Crystal record: Sc4AuZn3 (P4/mmm)

The starting structure is a guess, made by putting other elements into another crystal's structure, and relaxing or resizing it with learned potentials.

r2SCAN: meta-GGA DFT (our DFT code), gave the structure
HSE06: hybrid DFT (our DFT code), relaxed for itself
PBEsol: plane-wave DFT (our DFT code), relaxed for itself
PET-MAD-S 1.6: machine-learned potential, relaxed for itself

Computing times, on virtual CPUs of a shared Intel Xeon server
Method | k-points | One run
r2SCAN (our DFT code) | 8×8×6 | 1.8 min on 1 CPU
r2SCAN (VASP) | 8×8×6 | not given
PBEsol (our DFT code) | 8×8×6 | 69 s on 1 CPU
HSE06 (our DFT code) | 7×7×5 | 67 s on 6 CPUs
HSEsol (our DFT code) | 7×7×5 | 66 s on 6 CPUs
PET-MAD-S 1.6 | n/a | under 1 s on 1 CPU
One run is the wall time to compute the 8-atom cell from scratch, at fixed geometry with those k-points, plus any analysis of its bands, orbitals and charges, which differs between methods.

HSE06 tends to make a metal's bands too wide and its moments too large, so a GGA is often nearer to measurement. The density of states is a broadened average over interpolated bands, and can be 20% or more from the value at the Fermi level itself.

The crystal is tetragonal (P4/mmm). Its primitive cell in POSCAR format:
Sc4AuZn3
1.0
4.7287 0 0
0 4.7287 0
0 0 6.6709
Sc Zn Au
4 3 1
Direct
0 0.5 0.2524
0 0.5 0.7476
0.5 0 0.2524
0.5 0 0.7476
0 0 0.5
0.5 0.5 0
0.5 0.5 0.5
0 0 0

Property | Method and value
Formation energy (eV/atom) | r2SCAN gives −0.546, HSE06 gives −0.533, PBEsol gives −0.506, PET-MAD-S 1.6 gives −0.548
Volume per atom (Å³) | r2SCAN gives 18.65, HSE06 gives 18.94, PBEsol gives 18.17, PET-MAD-S 1.6 gives 18.77
Bulk modulus (GPa) | PBEsol gives 92, PET-MAD-S 1.6 gives 82
Density of states at E_F (states/eV per atom) | r2SCAN gives 0.58, HSE06 gives 0.38, PBEsol gives 0.73
Shear modulus (GPa) | PBEsol gives 50, PET-MAD-S 1.6 gives 41
Debye temperature from elasticity (K) | PBEsol gives 347, PET-MAD-S 1.6 gives 316
Highest phonon at Γ (cm⁻¹) | PBEsol gives 244, PET-MAD-S 1.6 gives 233

It has no band gap in r2SCAN, and the states at the Fermi level are mainly Sc d. It has none in HSE06 or HSEsol either.

At 0 K, PET-MAD-S 1.6 finds no imaginary vibration in a supercell of 64 atoms.